Relaxed structures: amorphous SiO2/HfO2 with an oxide layer of 75% Ga and 25% Zr

Each slab has the added oxide between SiO2 below and HfO2 above. Learned potentials melted, quenched and relaxed it. DFT then relaxed only its middle, for up to 12 steps.

A slab (Ga6Hf24O109Si24Zr2), relaxed in r2SCAN:
165
Lattice="10.5 0 0 0 10.5 0 0 0 29" pbc="T T F"
O 1.002 2.716 5.442
O 2.104 0.169 5.505
O 2.278 7.878 5.464
O 9.487 4.816 5.559
O 1.642 5.239 5.571
O 3.65 2.209 5.707
O 10.461 9.365 5.766
Si 0.465 4.179 5.984
Si 1.547 9.244 6.046
Si 2.14 1.703 6.057
O 4.192 6.049 6.149
O 9.032 7.354 6.15
O 7.857 9.764 6.113
O 6.905 5.936 6.207
Si 2.596 6.413 6.169
O 5.622 3.816 6.306
Si 8.516 5.862 6.42
O 6.033 1.217 6.479
Si 9.152 8.893 6.578
Si 4.952 2.414 6.655
Si 5.515 5.344 6.822
Si 6.982 0.121 7.181
O 0.287 3.91 7.574
O 1.738 9.137 7.649
O 2.01 1.713 7.693
O 2.138 6.531 7.724
O 8.753 5.523 7.984
O 6.092 9.52 8.011
O 8.085 0.843 8.164
O 4.447 2.524 8.205
O 9.304 9.105 8.213
O 5.449 5.414 8.458
Si 2.284 7.912 8.546
O 3.814 0.083 8.573
Si 3.244 1.565 8.735
Si 9.769 4.477 8.674
O 3.886 8.082 8.795
Si 4.805 9.402 8.982
Si 9.036 10.401 9.151
O 9.046 3.385 9.572
O 10.423 0.624 9.679
O 0.102 5.426 9.703
O 1.351 7.838 9.835
Si 5.618 5.185 10.038
O 2.463 1.7 10.145
O 6.575 3.921 10.312
O 5.18 9.361 10.546
O 8.248 9.876 10.479
Si 0.681 6.594 10.616
Si 1.081 1.022 10.731
O 4.143 4.859 10.664
Si 7.987 3.329 10.807
O 6.265 6.441 10.79
O 7.683 1.774 10.93
O 1.868 5.954 11.476
O 10.063 7.279 11.57
O 1.576 10.268 11.65
Si 7.816 0.397 11.676
O 0.575 2.15 11.819
Si 3.148 5.122 11.897
O 8.57 3.882 12.191
Si 5.334 9.401 12.154
O 6.376 0.127 12.37
O 2.67 3.668 12.472
Ga 6.558 6.512 12.555
O 3.914 9.79 12.836
O 8.896 0.373 12.877
Si 1.559 2.638 12.986
O 5.977 8.17 12.958
Si 9.691 7.035 13.114
Si 2.394 10.237 13.052
O 3.837 5.873 13.153
O 8.263 6.317 13.283
O 2.428 1.334 13.605
O 6.268 4.987 13.661
O 0.313 6.089 13.759
Ga 8.017 4.292 13.869
O 9.574 8.401 14.028
O 1.652 9.407 14.191
Ga 8.367 9.925 14.275
O 0.988 3.125 14.426
Hf 4.59 5.065 14.778
O 7.427 2.732 14.949
O 4.712 3.046 15.104
O 6.744 10.437 15.067
Ga 5.926 1.631 15.389
O 9.28 4.421 15.362
Hf 0.742 5.074 15.358
O 2.74 4.523 15.541
Zr 2.761 2.451 15.671
Hf 0.451 8.859 15.673
O 1.341 7.087 15.965
O 9.062 9.732 16.034
O 4.124 0.922 16.14
O 5.122 6.343 16.168
Hf 8.385 3.139 16.703
O 1.532 10.219 16.796
O 5.333 9.175 17.04
Hf 7.252 9.818 17.003
O 9.799 1.784 17.138
O 6.853 1.523 17.181
O 7.307 4.739 17.405
O 0.726 5.073 17.44
O 1.97 2.577 17.476
Hf 3.515 10.043 17.467
Hf 5.336 7.285 17.78
O 10.442 8.135 17.812
O 7.364 7.968 17.881
Hf 1.601 6.939 18.022
O 3.351 8.056 18.044
Hf 0.6 1.05 18.413
O 3.264 5.421 18.489
O 7.947 10.248 18.907
O 2.533 0.336 19
O 8.359 3.022 19.02
Hf 1.606 4.207 19.062
O 5.157 0.473 19.23
Hf 7.03 1.519 19.21
Hf 7.636 4.919 19.307
Zr 9.084 8.39 19.253
Ga 4.508 4.564 19.522
O 5.737 6.067 19.547
O 0.517 2.695 19.73
O 5.872 3.237 19.745
O 0.909 6.203 19.727
O 8.731 6.482 19.686
O 10.479 10.037 19.708
O 3.303 3.158 19.792
Ga 3.646 1.402 19.878
O 1.87 1.233 21.392
O 7.117 1.229 21.38
O 1.873 4.731 21.398
O 7.12 4.736 21.382
O 1.87 8.226 21.391
O 7.118 8.228 21.386
O 4.59 1.222 21.58
O 9.845 1.232 21.581
O 4.595 4.724 21.588
O 9.846 4.728 21.585
O 4.593 8.222 21.586
O 9.845 8.229 21.579
Hf 0.463 2.98 21.88
Hf 5.706 2.973 21.863
Hf 0.464 6.479 21.877
Hf 5.712 6.474 21.874
Hf 0.461 9.979 21.871
Hf 5.707 9.974 21.869
Hf 3.126 1.221 22.976
Hf 8.373 1.228 22.965
Hf 3.129 4.721 22.982
Hf 8.373 4.728 22.968
Hf 3.126 8.22 22.977
Hf 8.376 8.229 22.968
O 7.081 2.981 23.331
O 7.083 6.479 23.347
O 1.834 9.978 23.343
O 7.082 9.984 23.337
O 1.834 2.973 23.355
O 4.277 2.968 23.399
O 9.521 2.977 23.401
O 1.833 6.48 23.353
O 4.277 6.47 23.404
O 9.523 6.48 23.395
O 4.277 9.971 23.401
O 9.523 9.979 23.394

A slab (Ga6Hf24O109Si24Zr2), relaxed in r2SCAN:
165
Lattice="10.5 0 0 0 10.5 0 0 0 29" pbc="T T F"
O 3.56 4.599 5.311
O 1.228 3.155 5.514
O 5.62 2.829 5.637
O 6.222 5.467 5.565
O 1.014 5.761 5.664
O 0.452 0.403 5.908
O 6.392 0.08 6.022
Si 5.069 4.354 5.957
Si 2.032 4.522 5.963
O 8.871 6.285 5.979
O 6.923 8.059 6.086
O 0.21 8.219 6.168
Si 7.275 6.494 6.32
Si 0.953 1.858 6.475
Si 10.4 6.647 6.465
Si 6.131 1.59 6.589
Si 10.399 9.663 6.841
Si 7.186 9.444 6.901
O 8.786 9.761 7.011
O 2.431 1.623 7.084
O 7.603 1.926 7.148
O 10.278 2.245 7.529
O 4.848 4.446 7.564
O 2.263 4.556 7.575
O 5.017 1.381 7.742
O 8.531 4.134 7.904
O 7.056 6.276 7.911
Si 8.781 2.547 8.036
O 0.083 6.417 8.075
Si 3.51 1.493 8.276
O 0.661 9.747 8.287
O 6.623 9.384 8.436
Si 3.548 4.322 8.533
Si 7.683 5.137 8.842
O 3.064 0.186 9.085
O 3.448 2.837 9.181
O 3.707 5.695 9.426
O 2.441 8.089 9.373
Si 1.864 9.618 9.371
O 8.425 1.954 9.54
Si 10.326 6.179 9.631
O 6.543 4.547 9.813
O 8.797 5.726 9.849
O 4.917 8.239 9.891
Si 3.665 7.224 10.005
Si 6.304 9.084 9.98
O 0.904 5.09 10.173
O 6.51 0.104 10.54
O 10.447 7.469 10.614
Si 7.478 1.385 10.767
O 1.281 10.018 10.819
O 7.2 8.162 10.974
O 6.389 2.473 11.29
Si 6.418 4.095 11.375
O 3.482 6.933 11.605
Si 0.989 4.588 11.728
O 0.377 3.133 11.751
O 8.535 1.059 11.989
O 5.052 4.731 11.999
Si 10.372 7.277 12.233
O 7.671 4.472 12.293
O 2.515 4.551 12.261
Si 1.515 9.795 12.406
Si 3.753 5.557 12.472
O 0.207 5.734 12.602
Si 7.388 8.07 12.602
Ga 10.159 1.834 12.666
O 8.958 7.699 12.842
O 1.008 8.262 12.85
O 3.071 9.627 12.816
O 0.619 0.379 13.185
O 6.546 6.904 13.336
O 7.064 9.491 13.281
Ga 7.399 5.341 13.845
Ga 3.171 8.129 13.825
O 3.72 6.281 13.963
Zr 7.94 0.561 14.089
O 9.198 2.292 14.186
O 5.903 4.661 14.811
O 8.655 5.132 15.137
O 4.519 8.384 15.203
O 2.023 8.738 15.397
O 6.758 1.369 15.452
O 9.006 10.244 15.499
Hf 5.197 6.359 15.798
O 3.829 2.705 15.93
O 0.967 3.318 15.858
Hf 9.587 3.406 15.861
O 10.191 7.431 15.865
Zr 5.656 3.031 16.116
O 6.908 7.078 16.154
Si 3.368 8.67 16.341
Hf 0.14 9.287 16.387
Hf 8.734 6.659 16.796
Ga 2.375 3.118 16.92
O 3.456 7.17 17.072
O 8.972 2.066 17.206
O 3.404 9.969 17.239
O 5.412 4.801 17.282
Hf 7.662 0.364 17.365
O 0.733 0.41 17.488
O 9.254 4.739 17.473
O 8.91 9.045 17.612
O 6.101 2.043 17.904
O 2.383 4.691 17.997
O 6.154 9.801 18.025
O 1.125 8.437 18.331
O 2.689 1.996 18.483
Ga 10.155 1.449 18.724
O 9.261 6.882 18.832
O 5.766 7.01 18.773
Hf 2.413 6.887 18.885
Hf 2.303 10.203 18.914
Ga 4.658 1.817 18.986
O 8.573 0.487 19.202
Hf 5.622 5.118 19.247
O 0.26 3.131 19.363
Hf 9.494 4.923 19.389
O 3.442 8.477 19.506
Hf 5.591 8.778 19.579
Hf 9.274 8.884 19.621
O 4.372 3.445 19.749
Hf 2.294 3.769 19.753
O 4.174 0.327 19.91
O 7.543 5.033 19.938
O 0.891 5.627 19.944
O 0.548 0.151 19.985
O 3.763 5.751 19.982
O 7.496 8.799 20.226
O 2.311 1.962 21.592
O 5.814 1.966 21.589
O 9.305 1.968 21.593
O 2.327 7.211 21.585
O 5.821 7.215 21.585
O 9.313 7.216 21.592
O 2.32 4.684 21.785
O 5.82 4.686 21.788
O 9.319 4.69 21.795
O 2.316 9.936 21.781
O 5.82 9.939 21.78
O 9.318 9.938 21.784
Hf 0.567 0.552 22.075
Hf 4.068 0.553 22.07
Hf 7.568 0.558 22.072
Hf 0.572 5.8 22.075
Hf 4.071 5.802 22.072
Hf 7.568 5.806 22.077
Hf 2.317 3.216 23.177
Hf 5.816 3.216 23.177
Hf 9.315 3.217 23.182
Hf 2.322 8.464 23.17
Hf 5.821 8.467 23.17
Hf 9.319 8.469 23.175
O 0.561 1.92 23.548
O 4.067 1.922 23.544
O 0.577 7.17 23.542
O 4.075 7.173 23.543
O 7.565 7.175 23.549
O 7.561 1.924 23.55
O 0.571 4.362 23.607
O 4.066 4.365 23.603
O 7.566 4.367 23.607
O 0.569 9.611 23.601
O 4.069 9.615 23.595
O 7.571 9.618 23.598

A slab (Ga6Hf24O109Si24Zr2), relaxed in r2SCAN:
165
Lattice="10.5 0 0 0 10.5 0 0 0 29" pbc="T T F"
O 8.038 7.598 5.381
O 9.515 9.741 5.404
O 1.297 8.131 5.467
O 1.598 0.231 5.631
O 1.614 5.299 5.584
O 8.597 4.931 5.767
O 2.584 2.646 5.881
O 6.602 9.758 5.86
Si 8.099 9.102 6.011
Si 0.568 9.525 5.964
O 4.185 0.449 6.342
Si 8.619 6.443 6.345
Si 1.216 6.733 6.308
O 0.085 3.268 6.379
Si 1.607 3.85 6.389
Si 2.69 1.112 6.464
O 10.165 6.702 6.747
Si 9.147 3.828 6.843
O 7.977 2.748 7.008
Si 5.559 10.349 7
O 2.138 6.81 7.643
O 8.351 9.051 7.623
O 0.426 9.484 7.591
O 6.371 1.012 7.747
O 7.773 6.522 7.718
O 2.039 4.202 7.907
O 2.243 1.185 8.033
O 9.152 0.88 8.208
Si 7.746 1.691 8.204
O 5.19 9.317 8.232
O 9.245 4.48 8.351
Si 9.56 9.828 8.379
Si 2.451 5.575 8.655
Si 8.066 5.465 8.898
O 4.051 5.562 8.901
O 6.657 4.666 8.978
Si 2.486 0.681 9.558
O 7.58 2.246 9.718
O 4.092 0.561 9.802
Si 5.32 5.079 9.805
O 9.464 9.116 9.836
Si 4.95 9.693 9.768
O 1.581 5.774 10.028
O 1.902 9.702 10.047
O 8.522 6.422 10.106
O 4.073 8.432 10.358
O 1.838 1.702 10.599
O 5.002 3.706 10.584
Si 9.044 7.83 10.758
O 6.146 9.605 10.828
O 9.889 2.216 10.923
O 5.695 6.188 10.888
Si 8.301 2.171 11.172
Si 2.757 8.879 11.179
Si 1.163 6.42 11.456
O 10.381 7.373 11.494
Ga 6.127 7.769 11.473
Si 0.669 1.68 11.733
O 7.972 0.787 11.89
O 2.271 7.525 11.891
O 7.926 8.221 11.857
Si 4.592 3.527 12.123
O 7.912 3.396 12.184
O 4.354 1.972 12.311
O 3.239 4.396 12.269
O 0.457 0.291 12.549
O 3.041 9.802 12.482
O 0.951 5.374 12.66
O 1.117 2.77 12.825
Zr 7.041 10.056 13.041
Si 1.89 4.134 13.117
O 5.632 8.148 13.194
O 5.656 4.053 13.257
Ga 3.821 0.732 13.415
Si 7.146 3.461 13.626
Zr 1.431 9.844 14.038
O 5.332 0.132 14.215
O 7.088 1.962 14.24
O 8.203 9.501 14.436
O 2.469 0.784 14.636
O 2.343 4.075 14.643
O 7.811 4.381 14.775
Hf 4.935 7.653 14.974
O 3.006 8.278 14.954
O 7.179 6.789 15.401
Ga 5.876 1.408 15.492
O 0.571 9.162 15.738
Ga 7.768 8.48 15.867
Si 7.911 5.442 16.003
O 4.584 6.01 16.129
O 5.866 8.947 16.068
O 4.671 2.666 16.202
Ga 1.761 7.778 16.235
Hf 3.297 4.399 16.284
O 9.452 5.774 16.375
O 1.886 5.991 16.576
O 6.406 0.855 17.169
O 8.662 8.938 17.349
O 7.143 4.924 17.403
O 9.585 1.243 17.695
O 1.809 3.845 17.731
Hf 10.366 9.956 17.795
O 1.557 0.808 17.877
Hf 0.235 5.638 17.93
O 1.089 7.898 17.987
O 4.462 4.271 18.092
O 6.728 7.644 18.067
Hf 5.744 9.524 18.075
Ga 0.383 2.391 18.239
O 4.159 8.108 18.216
Hf 5.334 2.321 18.264
Hf 5.365 6.219 18.272
O 4.397 0.421 18.582
O 9.802 3.917 18.552
O 9.168 6.305 19.139
Hf 8.003 4.479 19.363
Hf 2.562 7.658 19.427
Hf 8.265 8.119 19.432
Hf 2.68 0.841 19.495
O 6.772 2.868 19.515
Hf 2.897 4.233 19.525
O 9.754 9.361 19.577
O 3.882 6.057 19.669
O 3.937 2.514 19.75
O 1.393 5.877 19.758
O 6.662 9.449 19.848
O 1.378 2.528 19.907
O 6.588 5.851 19.899
O 1.967 9.506 19.934
O 2.63 7.761 21.55
O 2.63 0.762 21.551
O 7.88 0.761 21.555
O 2.628 4.262 21.553
O 7.88 4.261 21.557
O 7.882 7.76 21.555
O 0.102 0.761 21.744
O 5.352 0.762 21.748
O 0.1 4.262 21.748
O 5.35 4.259 21.747
O 0.101 7.762 21.747
O 5.354 7.76 21.747
Hf 1.216 2.513 22.034
Hf 6.468 2.512 22.04
Hf 1.215 6.013 22.034
Hf 6.467 6.01 22.038
Hf 1.217 9.511 22.032
Hf 6.468 9.511 22.037
Hf 3.88 0.76 23.137
Hf 9.133 0.76 23.138
Hf 3.879 4.259 23.138
Hf 9.13 4.261 23.141
Hf 3.88 7.76 23.134
Hf 9.131 7.761 23.14
O 2.585 2.513 23.509
O 7.836 2.513 23.515
O 2.584 6.016 23.508
O 7.835 6.012 23.514
O 2.586 9.514 23.507
O 7.836 9.514 23.512
O 5.027 2.51 23.564
O 10.278 2.51 23.561
O 5.025 6.009 23.56
O 10.277 6.012 23.562
O 5.027 9.509 23.56
O 10.279 9.511 23.56

A slab (Ga6Hf24O109Si24Zr2), relaxed in r2SCAN:
165
Lattice="10.5 0 0 0 10.5 0 0 0 29" pbc="T T F"
O 3.55 8.438 5.319
O 6.117 7.909 5.381
O 0.806 8.001 5.514
O 8.722 7.001 5.552
O 2.307 5.9 5.761
Si 2.321 7.546 5.941
O 5.354 0.035 5.978
O 6.654 5.325 6.022
Si 4.986 8.916 6.006
Si 7.18 6.887 6.112
O 6.625 2.439 6.383
Si 10.06 7.42 6.418
O 7.717 10.283 6.847
Si 6.469 0.862 6.903
O 0.992 3.598 6.954
Si 6.401 3.985 6.964
Si 1.484 5.181 7.009
O 0.138 6.085 7.179
O 4.889 4.062 7.534
O 9.618 8.591 7.47
O 7.299 7.582 7.597
O 2.421 7.739 7.556
O 4.834 8.659 7.612
Si 8.091 9.01 7.834
O 7.447 4.266 8.163
O 2.571 5.163 8.235
Si 1.266 2.675 8.289
O 0.709 1.144 8.402
Si 3.432 8.661 8.406
O 2.777 10.134 8.399
O 6.251 1.048 8.528
O 2.889 2.609 8.48
Si 3.678 4.028 8.6
O 0.319 3.588 9.205
O 7.976 9.661 9.309
Si 1.624 0.225 9.418
O 8.363 1.955 9.359
Si 7.735 3.446 9.613
Si 7.414 0.663 9.658
O 3.841 8.247 9.908
O 4.173 4.575 10.012
O 1.033 9.486 10.333
O 6.336 3.288 10.463
Si 10.458 4.354 10.538
O 1.978 1.308 10.579
O 10.383 5.976 10.649
O 8.833 4.07 10.654
O 7.149 0.617 11.242
Si 4.95 3.783 11.173
O 1.232 3.842 11.437
Si 3.951 8.261 11.509
Si 2.188 2.521 11.633
O 7.897 6.949 11.602
O 3.811 2.698 11.651
Si 9.475 6.61 11.85
Si 1.108 8.818 11.836
O 5.223 7.37 11.966
O 2.439 7.877 11.999
O 10.258 7.994 12.183
O 4.194 9.752 12.165
O 5.234 4.682 12.447
Si 6.709 7.389 12.647
Ga 7.444 0.115 12.92
O 1.622 2.042 13.04
O 1.163 9.934 13.02
O 9.509 5.514 13.055
O 7.028 8.84 13.252
Si 4.47 10.326 13.649
O 7.596 3.657 13.747
O 5.827 0.706 13.787
Si 1.638 0.72 13.906
Si 9.063 4.284 14.023
O 6.796 6.38 13.958
O 3.229 0.632 14.283
O 10.146 3.132 14.254
Zr 5.883 4.439 14.291
O 8.272 0.143 14.604
O 4.771 9.226 14.819
O 4.193 3.459 15.103
O 0.719 0.728 15.21
O 3.903 6.556 15.396
O 9.099 4.938 15.575
O 9.344 7.915 15.617
Hf 6.653 10.068 15.578
Zr 7.869 6.644 15.812
O 1.875 8.623 15.9
Hf 0.145 9.394 15.862
Ga 10.434 3.531 16.003
Ga 3.654 8.288 16.021
O 6.371 5.01 16.196
O 6.613 8.171 16.267
Ga 4.176 2.02 16.357
O 1.46 4.455 16.376
Hf 3.383 5.004 16.364
O 5.786 1.129 16.554
O 2.855 1.045 17.144
O 10.08 2.581 17.524
O 4.466 3.539 17.621
O 4.373 9.018 17.612
O 10.383 10.125 17.676
O 2.596 6.1 17.925
O 7.779 6.483 17.939
O 7.405 10.036 17.898
O 7.343 2.894 18.114
O 5.192 6.436 18.127
Hf 1.129 1.292 18.171
Hf 6.329 4.701 18.297
Hf 6.289 8.146 18.334
Ga 6.519 1.201 18.386
Ga 1.349 4.814 18.486
O 1.949 3.078 18.57
O 10.132 4.875 19.064
O 4.901 1.19 19.299
Hf 8.959 2.91 19.379
O 10.119 8.174 19.428
Hf 9.097 9.928 19.407
Hf 3.731 2.943 19.522
Hf 3.71 9.823 19.451
Hf 3.743 6.545 19.577
Hf 9.063 6.564 19.561
O 10.162 1.222 19.687
O 4.98 4.559 19.813
O 2.381 0.946 19.879
O 7.696 1.175 19.93
O 7.732 4.711 19.919
O 2.509 8.224 19.909
O 7.66 8.226 19.917
O 5.054 8.347 19.925
O 2.444 4.881 20.073
O 3.589 2.959 21.609
O 8.838 2.956 21.608
O 3.59 6.448 21.608
O 8.838 6.453 21.607
O 3.592 9.949 21.603
O 8.844 9.951 21.607
O 1.059 2.952 21.799
O 6.309 2.953 21.802
O 1.06 6.451 21.799
O 6.311 6.451 21.804
O 6.315 9.95 21.796
O 1.064 9.952 21.806
Hf 2.176 1.203 22.088
Hf 7.427 1.203 22.084
Hf 2.179 4.702 22.09
Hf 7.428 4.702 22.09
Hf 2.179 8.2 22.086
Hf 7.431 8.201 22.09
Hf 4.841 2.952 23.195
Hf 10.09 2.952 23.193
Hf 4.841 6.45 23.196
Hf 10.092 6.451 23.193
Hf 4.844 9.949 23.188
Hf 10.091 9.95 23.195
O 0.735 1.203 23.617
O 3.545 1.204 23.559
O 5.986 1.199 23.609
O 8.792 1.205 23.561
O 0.739 4.699 23.616
O 3.546 4.709 23.569
O 5.99 4.698 23.62
O 8.796 4.709 23.566
O 0.741 8.199 23.616
O 3.548 8.202 23.558
O 5.991 8.203 23.616
O 8.798 8.204 23.565

A slab (Ga6Hf24O109Si24Zr2), relaxed in r2SCAN:
165
Lattice="10.5 0 0 0 10.5 0 0 0 29" pbc="T T F"
O 10.174 3.996 5.388
O 0.719 6.55 5.456
O 10.313 9.225 5.549
O 7.575 3.194 5.69
O 9.475 1.37 5.779
O 2.319 4.42 5.767
O 6.128 1.006 5.866
O 4.923 3.544 6.041
Si 0.816 5 6.021
Si 9.132 2.937 6.097
Si 0.765 8.012 6.16
O 2.261 8.677 6.22
O 4.152 6.164 6.309
Si 10.264 0.127 6.433
Si 6.217 2.586 6.367
O 5.412 8.695 6.443
Si 3.755 4.588 6.54
O 3.888 0.28 6.62
O 1.303 0.606 6.649
Si 5.433 10.312 6.761
Si 2.505 10.096 7.022
Si 4.936 7.294 7.185
O 0.504 5.069 7.619
O 6.242 6.45 7.633
O 9.269 3.171 7.701
O 0.287 7.834 7.704
O 9.679 10.195 7.896
O 6.409 2.52 7.993
O 3.454 4.271 8.103
O 8.171 8.088 8.054
O 6.099 10.469 8.243
Si 9.75 4.507 8.486
O 4.032 7.667 8.49
Si 9.619 8.668 8.454
O 8.523 5.543 8.612
Si 7.463 6.754 8.625
O 2.544 9.824 8.614
Si 6.594 1.3 9.054
Si 3.293 8.706 9.498
O 8.066 1.327 9.707
Si 3.241 4.111 9.667
O 2.066 3.023 9.933
O 10.198 4.07 9.983
O 9.93 8.617 9.997
O 6.983 6.966 10.19
O 5.619 1.284 10.33
O 4.602 3.583 10.341
O 2.868 5.504 10.398
O 2.117 8.134 10.465
O 4.42 9.283 10.52
O 0.018 1.462 10.56
Si 0.649 2.966 10.704
Si 8.992 1.126 11.008
Si 4.896 2.315 11.313
Si 9.543 8.768 11.543
O 7.802 4.924 11.591
Si 7.543 6.494 11.663
O 8.74 10.162 11.656
Si 3.225 5.966 11.917
O 4.4 7.09 11.92
O 8.88 7.374 11.942
O 3.541 1.77 12.018
Si 4.424 8.73 12.043
Si 1.788 8.231 12.061
O 8.737 2.168 12.25
O 0.844 3.236 12.318
O 0.395 8.92 12.41
Ga 7.409 3.487 12.546
O 5.819 2.72 12.563
O 1.902 6.689 12.589
O 3.599 4.675 12.771
O 2.979 9.087 12.756
O 5.566 9.365 12.957
O 6.734 6.834 13.054
Zr 2.718 2.998 13.302
Hf 9.855 2.439 14.17
O 8.001 3.471 14.284
O 8.216 8.653 14.444
O 1.287 1.989 14.532
Si 7.336 7.314 14.49
Ga 5.393 9.412 14.729
O 9.292 0.882 15.079
O 3.751 2.402 15.129
O 2.209 4.493 15.115
O 8.032 6.079 15.199
O 6.026 7.774 15.494
O 3.865 10.196 15.45
O 6.519 0.11 15.65
Ga 8.35 9.985 15.662
O 10.04 3.797 15.796
Ga 1.984 6.144 15.757
O 0.852 7.637 15.835
O 3.435 7.311 15.89
Ga 2.033 2.862 15.952
Zr 8.012 4.311 16.063
Hf 5.038 1.436 16.23
Ga 2.655 8.972 16.173
O 6.208 3.082 16.497
O 8.912 9.124 17.333
Hf 5.142 7.28 17.351
O 6.574 5.542 17.472
O 1.262 5.661 17.511
O 1.384 2.49 17.592
O 8.7 2.896 17.636
O 1.523 9.416 17.582
O 9.229 5.803 17.674
Hf 0.016 7.668 17.661
O 4.13 2.266 17.829
O 3.994 5.638 17.783
O 4.203 8.998 17.753
Hf 10.423 4.051 18.023
Hf 5.245 4.047 18.066
O 6.753 0.555 18.631
O 6.624 7.745 18.763
Hf 7.861 9.402 19.108
Hf 7.835 2.138 19.229
Hf 2.638 2.401 19.239
Hf 2.482 5.797 19.242
Hf 7.844 5.894 19.161
O 1.318 7.527 19.23
Hf 2.788 9.117 19.182
O 6.618 3.86 19.425
O 1.336 4.063 19.532
O 9.062 7.58 19.615
O 3.29 0.528 19.692
O 9.078 0.541 19.729
O 3.857 4.001 19.696
O 9.167 4.173 19.715
O 3.827 7.404 19.734
O 2.631 2.292 21.341
O 7.882 2.294 21.346
O 2.623 5.777 21.344
O 7.873 5.778 21.346
O 2.63 9.281 21.343
O 7.882 9.281 21.344
O 5.157 2.287 21.538
O 10.406 2.283 21.536
O 5.149 5.786 21.545
O 10.399 5.78 21.54
O 5.152 9.282 21.539
O 10.406 9.278 21.532
Hf 4.041 0.536 21.827
Hf 9.293 0.53 21.826
Hf 4.036 4.034 21.831
Hf 9.283 4.03 21.831
Hf 4.036 7.533 21.831
Hf 9.287 7.529 21.828
Hf 1.373 2.283 22.924
Hf 6.624 2.286 22.928
Hf 1.368 5.778 22.927
Hf 6.62 5.783 22.931
Hf 1.372 9.278 22.923
Hf 6.622 9.283 22.925
O 2.664 0.534 23.292
O 7.915 0.535 23.292
O 2.66 4.032 23.302
O 7.91 4.034 23.307
O 2.66 7.531 23.299
O 7.912 7.531 23.297
O 0.225 0.528 23.351
O 5.475 0.534 23.354
O 0.218 4.03 23.357
O 5.468 4.034 23.36
O 0.221 7.531 23.356
O 5.471 7.538 23.361
